Relaxed structures from a DFT study of the aqueous cleavage of the Si-N bond of Si(NH2)-NH at a corner of the cage Si4(NH)6, whose other corners bear H (a cluster model of silicon nitride) by OH⁻; 3 further explicit waters

They can include metastable forms and fragments. Learned potentials proposed many of the starting structures.

The reactants' complex (18 H, 7 N, 4 O and 4 Si atoms, charge -1, singlet), relaxed in B3LYP-D4 in a continuum of water:
33
pbc="F F F"
N -0.198 0.536 -2.717
Si 0.579 -0.114 -1.331
N -0.403 -1.363 -0.618
Si 0.218 -1.997 0.875
N 1.803 -2.633 0.526
Si 2.921 -1.484 -0.159
N 3.05 -0.148 0.951
Si 1.526 0.614 1.329
N 0.442 -0.634 1.958
N 0.837 1.153 -0.164
N 2.143 -0.845 -1.577
O -1.612 2.697 0.461
O -2.677 1.663 -1.672
O -2.131 0.715 2.072
O -3.444 -0.483 -0.075
H 0.224 1.364 -3.139
H -0.457 -0.119 -3.455
H -1.399 -1.116 -0.572
H -0.671 -3.015 1.467
H 1.792 -3.54 0.051
H 4.231 -2.096 -0.452
H 3.641 -0.316 1.769
H 1.689 1.682 2.333
H 0.659 -0.911 2.92
H 0.017 1.767 -0.002
H 2.755 -0.255 -2.148
H -1.867 3.596 0.711
H -2.292 2.136 -0.852
H -1.881 1.282 -2.109
H -1.943 1.535 1.497
H -1.272 0.232 2.09
H -3.252 0.238 -0.722
H -3.028 -0.142 0.753

The products' complex (18 H, 7 N, 4 O and 4 Si atoms, charge -1, singlet), relaxed in B3LYP-D4 in a continuum of water:
33
pbc="F F F"
N 1.056 -3.368 0.358
Si 0.509 -1.741 0.134
N 1.297 -0.756 1.344
Si 0.65 0.615 2.163
N -0.971 0.194 2.62
Si -1.973 -0.219 1.263
N -2.038 1.243 0.315
Si -1.017 2.639 0.482
N 0.454 2.025 1.158
N -0.687 3.482 -0.972
N -1.203 -1.544 0.477
O 0.854 -1.312 -1.381
O -1.164 0.123 -2.409
O 2.01 1.106 -1.364
O 1.998 -2.944 -3.067
H 0.973 -4.011 -0.427
H 0.825 -3.85 1.225
H 2.316 -0.806 1.294
H 1.525 0.952 3.306
H -0.983 -0.536 3.337
H -3.351 -0.605 1.638
H -2.946 1.439 -0.111
H -1.667 3.666 1.338
H 1.201 2.718 1.229
H -1.281 4.263 -1.248
H -1.792 -2.064 -0.177
H 1.618 0.187 -1.41
H -1.502 0.53 -1.588
H -0.409 -0.442 -2.074
H -0.308 3.003 -1.786
H 1.57 1.482 -0.579
H 2.868 -3.147 -2.695
H 1.57 -2.321 -2.394

An intermediate (18 H, 7 N, 4 O and 4 Si atoms, charge -1, singlet), relaxed in B3LYP-D4 in a continuum of water:
33
pbc="F F F"
N -0.606 1.315 -2.339
Si -0.355 0.98 -0.655
N -1.235 -0.337 0.223
Si -0.441 -1.126 1.546
N 0.865 -2.076 0.903
Si 2 -1.105 -0.001
N 2.701 0.052 1.097
Si 1.486 1.12 1.749
N 0.264 0.124 2.557
N 0.709 1.916 0.441
N 1.085 -0.196 -1.141
O -1.687 2.18 -0.242
O -1.991 -2.34 -1.597
O -1.966 2.05 2.494
O 0.373 -1.996 -3.066
H -1.279 1.992 -2.68
H -0.135 0.815 -3.085
H -2.149 0.013 0.516
H -1.387 -1.953 2.327
H 0.572 -2.938 0.437
H 3.041 -1.966 -0.612
H 3.336 -0.336 1.799
H 2.067 2.053 2.738
H 0.561 -0.218 3.476
H 0.254 2.775 0.754
H 1.723 0.389 -1.689
H -2.505 2.019 -0.733
H -1.228 -2.329 -2.216
H -1.741 -1.634 -0.94
H -1.941 2.145 1.507
H -1.242 1.405 2.668
H 0.229 -1.486 -3.876
H 0.62 -1.306 -2.359
